Relaxed crystal structures

La2O2(CO3) (Cmcm), relaxed in r2SCAN:
{"group": "Cmcm", "cell": {"a": 4.016, "b": 7.178, "c": 15.992}, "sites": [["La", "8f", 0, 0.3343, 0.0953], ["O", "8f", 0, 0.3347, 0.5569], ["O", "8f", 0, -0.0128, 0.179], ["C", "4c", 0, 0.0728, 0.25], ["O", "4c", 0, 0.2504, 0.25]]}

PbLa2O5 (Pnma), relaxed in r2SCAN:
{"group": "Pnma", "cell": {"a": 11.297, "b": 4.027, "c": 12.012}, "sites": [["La", "4c", 0.1133, 0.25, 0.2295], ["La", "4c", 0.1283, 0.25, 0.5676], ["Pb", "4c", 0.1723, 0.25, 0.8897], ["O", "4c", 0.4931, 0.25, 0.0992], ["O", "4c", 0.228, 0.25, 0.0552], ["O", "4c", 0.2595, 0.25, 0.7331], ["O", "4c", 0.503, 0.25, 0.6723], ["O", "4c", 0.254, 0.25, 0.3931]]}

Sc2SnS5 (C2/m), relaxed in r2SCAN:
{"group": "C2/m", "cell": {"a": 12.733, "b": 3.656, "c": 9.257, "beta": 121.45}, "sites": [["Sc", "4i", 0.4038, 0, 0.5928], ["Sn", "2a", 0, 0, 0], ["S", "2c", 0, 0, 0.5], ["S", "4i", 0.5897, 0, 0.9057], ["S", "4i", 0.8107, 0, 0.6849]]}

Sc2GeS5 (Imm2), relaxed in r2SCAN:
{"group": "Imm2", "cell": {"a": 3.673, "b": 18.369, "c": 5.171}, "sites": [["Sc", "4d", 0, 0.3064, 0.5], ["Ge", "2a", 0, 0, 0.2027], ["S", "2b", 0, 0.5, -0.0406], ["S", "4d", 0, 0.0967, -0.0549], ["S", "4d", 0, 0.2905, -0.005]]}

Lu2SnS5 (Imm2), relaxed in r2SCAN:
{"group": "Imm2", "cell": {"a": 3.915, "b": 19.29, "c": 5.304}, "sites": [["Lu", "4d", 0, 0.3068, 0.5], ["Sn", "2a", 0, 0, 0.2258], ["S", "2b", 0, 0.5, -0.0046], ["S", "4d", 0, 0.0996, -0.0465], ["S", "4d", 0, 0.2881, -0.003]]}

Lu2SnS5 (Pmmn), relaxed in r2SCAN:
{"group": "Pmmn", "origin": 2, "cell": {"a": 3.913, "b": 19.294, "c": 5.305}, "sites": [["Lu", "4e", 0.25, 0.5568, 0.2469], ["Sn", "2a", 0.25, 0.25, 0.9801], ["S", "2b", 0.25, 0.75, 0.7504], ["S", "4e", 0.25, 0.3495, 0.7075], ["S", "4e", 0.25, 0.5381, 0.7493]]}

Tm2SnS5 (Imm2), relaxed in r2SCAN:
{"group": "Imm2", "cell": {"a": 3.937, "b": 19.385, "c": 5.327}, "sites": [["Tm", "4d", 0, 0.3074, 0.5], ["Sn", "2a", 0, 0, 0.2246], ["S", "2b", 0, 0.5, -0.0081], ["S", "4d", 0, 0.0988, -0.0472], ["S", "4d", 0, 0.2876, -0.0027]]}

Er2SnS5 (Imm2), relaxed in r2SCAN:
{"group": "Imm2", "cell": {"a": 3.953, "b": 19.458, "c": 5.349}, "sites": [["Er", "4d", 0, 0.3077, 0.5], ["Sn", "2a", 0, 0, 0.2233], ["S", "2b", 0, 0.5, -0.0114], ["S", "4d", 0, 0.0982, -0.0482], ["S", "4d", 0, 0.2874, -0.0027]]}

Sc2SnS5 (Imm2), relaxed in r2SCAN:
{"group": "Imm2", "cell": {"a": 3.807, "b": 18.844, "c": 5.162}, "sites": [["Sc", "4d", 0, 0.3043, 0.5], ["Sn", "2a", 0, 0, 0.2295], ["S", "2b", 0, 0.5, 0.0124], ["S", "4d", 0, 0.1036, -0.0429], ["S", "4d", 0, 0.2884, -0.004]]}

Y2SnS5 (Imm2), relaxed in r2SCAN:
{"group": "Imm2", "cell": {"a": 3.989, "b": 19.633, "c": 5.401}, "sites": [["Y", "4d", 0, 0.3086, 0.5], ["Sn", "2a", 0, 0, 0.2183], ["S", "2b", 0, 0.5, -0.0205], ["S", "4d", 0, 0.097, -0.0518], ["S", "4d", 0, 0.2868, -0.0026]]}

Tm2SnS5 (Imm2), relaxed in HSE06:
{"group": "Imm2", "cell": {"a": 3.941, "b": 19.487, "c": 5.332}, "sites": [["Tm", "4d", 0, 0.3078, 0.5], ["Sn", "2a", 0, 0, 0.2148], ["S", "2b", 0, 0.5, -0.0207], ["S", "4d", 0, 0.0988, -0.0519], ["S", "4d", 0, 0.2861, -0.0029]]}
